Relaxed point defects in Sc2ZnN (Cmcm)

Each is one defect in a periodic cell, named by the atoms that it adds and removes. Nearby atoms may have rearranged, and its site needn't be the most stable one. Unless it was free, the lattice is the bulk crystal's, which may come from another functional.

One interstitial H atom (HN4Sc8Zn4), relaxed in r2SCAN with the lattice free:
17
Lattice="-3.2103 0.001 -4.4173 -3.2103 0.0011 4.4173 4.8127 8.5499 0" pbc="T T T"
N -1.616 3.375 -3.313
Sc -0.007 4.908 -3.313
Sc 1.602 6.63 -1.205
Zn -4.821 0.6 -1.102
Zn -1.61 0.599 -1.107
Sc -1.611 3.537 -1.103
N -0.005 5.046 -1.105
Sc -1.609 6.631 -1.004
Sc -3.217 1.84 1.104
Sc -0.009 1.759 1.104
N -1.603 3.345 1.104
Sc -0.005 4.888 1.104
H -1.604 6.164 1.104
Zn 0.258 7.845 1.104
Zn 2.945 7.852 1.104
Sc -1.611 3.537 3.312
N -0.005 5.046 3.313
